Relaxed crystal structures

TbPdSn (Pnma), relaxed in r2SCAN:
{"group": "Pnma", "cell": {"a": 7.237, "b": 4.624, "c": 7.926}, "sites": [["Tb", "4c", 0.0097, 0.25, 0.2069], ["Pd", "4c", 0.2975, 0.25, 0.9166], ["Sn", "4c", 0.195, 0.25, 0.588]]}

Ta4Pd5Sn5 (I-4), relaxed in r2SCAN:
{"group": "I-4", "cell": {"a": 9.783, "c": 6.199}, "sites": [["Ta", "8g", 0.2005, 0.4002, -0.0023], ["Sn", "2b", 0, 0, 0.5], ["Sn", "8g", 0.2157, 0.4108, 0.492], ["Pd", "2c", 0, 0.5, 0.25], ["Pd", "8g", 0.2135, 0.8933, 0.2714]]}

PdSnSe (Pca21), relaxed in r2SCAN:
{"group": "Pca2_1", "cell": {"a": 6.336, "b": 6.348, "c": 6.304}, "sites": [["Pd", "4a", 0.9998, 0.2561, 0], ["Sn", "4a", 0.6179, 0.8708, 0.6171], ["Se", "4a", 0.3743, 0.63, 0.3756]]}

Hf4Pd5Sn4 (P-43m), relaxed in r2SCAN:
{"group": "P-43m", "cell": {"a": 6.394}, "sites": [["Hf", "4e", 0.2542, 0.2542, 0.2542], ["Sn", "4e", 0.7466, 0.7466, 0.7466], ["Pd", "1b", 0.5, 0.5, 0.5], ["Pd", "3d", 0.5, 0, 0], ["Pd", "1a", 0, 0, 0]]}
